Relaxed structures from a DFT study of a free-standing (111) film of 5 cation layers cut from cubic (Fm-3m) ZrO2; at -1.5% biaxial strain, bare

They can include metastable forms, forms that only their symmetry keeps from distorting, and reference structures, such as a clean host or a free molecule. Many lattices were held, and may come from another functional. Learned potentials proposed many of the starting structures, and made any amorphous part.

A bulk crystal (ZrO2), relaxed in r2SCAN+rVV10 with the lattice of the film's plane held:
{"group": "R-3m", "cell": {"a": 3.538, "c": 8.961}, "sites": [["O", "6c", 0, 0, 0.2485], ["Zr", "3a", 0, 0, 0]]}

A film (40 O and 20 Zr atoms), relaxed in r2SCAN+rVV10:
60
Lattice="7.076 0 0 3.538 6.128 0 0 0 27.8" pbc="T T F"
O 1.968 1.144 6.982
O 7.275 4.209 6.982
O 5.303 1.025 7.139
O 3.534 4.089 7.139
Zr 3.597 2.083 7.859
Zr 7.167 2.098 7.897
Zr 8.904 5.147 7.859
Zr 5.398 5.162 7.897
O 0.218 0.131 8.551
O 5.525 3.195 8.551
O 8.804 3.047 8.752
O 7.035 6.111 8.752
O 3.736 2.162 9.978
O 9.043 5.226 9.977
O 6.996 2.001 10.191
O 5.227 5.065 10.191
Zr 3.584 0.033 10.838
Zr 1.815 3.097 10.838
Zr 0.053 0.036 10.881
Zr 5.36 3.1 10.881
O 1.951 1.132 11.5
O 7.258 4.196 11.501
O 5.207 0.969 11.754
O 3.438 4.033 11.754
O 0.169 0.102 13
O 5.476 3.166 13
O 8.705 2.987 13.262
O 6.936 6.051 13.262
Zr 1.777 1.03 13.941
Zr 5.303 1.023 13.859
Zr 3.534 4.087 13.859
Zr 7.084 4.094 13.941
O 3.682 2.13 14.538
O 8.989 5.194 14.537
O 6.911 1.953 14.8
O 5.142 5.016 14.8
O 1.874 1.086 16.045
O 7.181 4.15 16.045
O 5.129 0.923 16.299
O 3.36 3.987 16.299
Zr 7.027 2.02 16.918
Zr 5.258 5.084 16.918
Zr 3.496 2.023 16.962
Zr 8.803 5.087 16.962
O 0.085 0.054 17.609
O 5.392 3.118 17.609
O 8.652 2.957 17.822
O 6.883 6.021 17.822
O 3.584 2.073 19.048
O 8.891 5.137 19.048
O 6.862 1.924 19.249
O 5.093 4.988 19.249
Zr 5.222 3.021 19.903
Zr 8.791 3.038 19.94
Zr 7.022 6.102 19.94
Zr 10.529 6.085 19.903
O 1.778 1.031 20.66
O 7.085 4.095 20.66
O 5.112 0.912 20.818
O 3.342 3.976 20.818

A film (40 O and 20 Zr atoms), relaxed in r2SCAN+rVV10 with its symmetry held:
60
Lattice="7.076 0 0 3.538 6.128 0 0 0 27.5" pbc="T T F"
O 1.769 1.021 6.991
O 5.307 1.021 6.991
O 3.538 4.085 6.991
O 7.076 4.085 6.991
Zr 3.538 2.043 7.81
Zr 7.076 2.043 7.81
Zr 5.307 5.107 7.81
Zr 8.845 5.107 7.81
O 0 0 8.57
O 3.538 0 8.57
O 1.769 3.064 8.57
O 5.307 3.064 8.57
O 3.538 2.043 9.987
O 7.076 2.043 9.987
O 5.307 5.107 9.987
O 8.845 5.107 9.987
Zr 0 0 10.753
Zr 3.538 0 10.753
Zr 1.769 3.064 10.753
Zr 5.307 3.064 10.753
O 1.769 1.021 11.513
O 5.307 1.021 11.513
O 3.538 4.085 11.513
O 7.076 4.085 11.513
O 0 0 12.99
O 3.538 0 12.99
O 1.769 3.064 12.99
O 5.307 3.064 12.99
Zr 1.769 1.021 13.75
Zr 5.307 1.021 13.75
Zr 3.538 4.085 13.75
Zr 7.076 4.085 13.75
O 3.538 2.043 14.51
O 7.076 2.043 14.51
O 5.307 5.107 14.51
O 8.845 5.107 14.51
O 1.769 1.021 15.987
O 5.307 1.021 15.987
O 3.538 4.085 15.987
O 7.076 4.085 15.987
Zr 3.538 2.043 16.747
Zr 7.076 2.043 16.747
Zr 5.307 5.107 16.747
Zr 8.845 5.107 16.747
O 0 0 17.513
O 3.538 0 17.513
O 1.769 3.064 17.513
O 5.307 3.064 17.513
O 3.538 2.043 18.93
O 7.076 2.043 18.93
O 5.307 5.107 18.93
O 8.845 5.107 18.93
Zr 0 0 19.69
Zr 3.538 0 19.69
Zr 1.769 3.064 19.69
Zr 5.307 3.064 19.69
O 1.769 1.021 20.509
O 5.307 1.021 20.509
O 3.538 4.085 20.509
O 7.076 4.085 20.509
